Relaxed surfaces of AlSbPbO6 (P312)

Miller indices refer to the conventional cell with roughly a = 5.4 Å, c = 4.5 Å. A slab's termination, or an adsorbate's site, needn't be the most stable one. Unless it was free, the lattice is the bulk crystal's, which may come from another functional.

A (0001) slab (3 Al, 18 O, 3 Pb and 3 Sb atoms), relaxed in r2SCAN+rVV10:
27
Lattice="5.3746 0 0 -2.6873 4.6545 0 0 0 25.5281" pbc="T T F"
O -0.744 1.52 7.196
O 1.743 3.25 7.196
O -0.999 4.539 7.196
Pb 2.687 1.552 8.147
Al 0 0 8.198
Sb 0 3.103 8.201
O 0.77 1.519 9.175
O -1.757 3.228 9.175
O 0.986 4.562 9.175
O -0.758 1.52 11.775
O 1.75 3.238 11.775
O -0.992 4.551 11.775
Al 0 0 12.764
Pb 2.687 1.552 12.764
Sb 0 3.103 12.764
O 0.758 1.52 13.753
O -1.75 3.238 13.753
O 0.992 4.551 13.753
O -0.77 1.519 16.354
O 1.757 3.228 16.354
O -0.986 4.562 16.354
Al 0 0 17.33
Sb 0 3.103 17.328
Pb 2.687 1.552 17.381
O 0.744 1.52 18.332
O -1.743 3.25 18.332
O 0.999 4.539 18.332

A (0001) slab (5 Al, 30 O, 5 Pb and 5 Sb atoms), relaxed in r2SCAN+rVV10 with the first 15 atoms held:
45
Lattice="5.3746 0 0 -2.6873 4.6545 0 0 0 34.6583" pbc="T T F"
O 0.758 1.52 13.753
O -1.75 3.238 13.753
O 0.992 4.551 13.753
O -0.758 1.52 16.34
O 1.75 3.238 16.34
O -0.992 4.551 16.34
Al 0 0 17.329
Pb 2.687 1.552 17.329
Sb 0 3.103 17.329
O 0.758 1.52 18.318
O -1.75 3.238 18.318
O 0.992 4.551 18.318
O -0.758 1.52 20.905
O 1.75 3.238 20.905
O -0.992 4.551 20.905
O -0.744 1.52 7.197
O 1.743 3.25 7.197
O -0.999 4.539 7.197
Pb 2.687 1.552 8.148
Al 0 0 8.199
Sb 0 3.103 8.201
O 0.77 1.52 9.176
O -1.757 3.228 9.176
O 0.986 4.562 9.176
O -0.757 1.52 11.775
O 1.749 3.239 11.775
O -0.992 4.55 11.775
Al 0 0 12.764
Pb 2.687 1.552 12.763
Sb 0 3.103 12.765
Al 0 0 21.894
Pb 2.687 1.552 21.896
Sb 0 3.103 21.894
O 0.757 1.52 22.883
O -1.749 3.239 22.883
O 0.992 4.55 22.883
O -0.77 1.52 25.483
O 1.757 3.228 25.483
O -0.986 4.562 25.483
Al 0 0 26.459
Pb 2.687 1.552 26.51
Sb 0 3.103 26.457
O 0.744 1.52 27.461
O -1.743 3.25 27.461
O 0.999 4.539 27.461
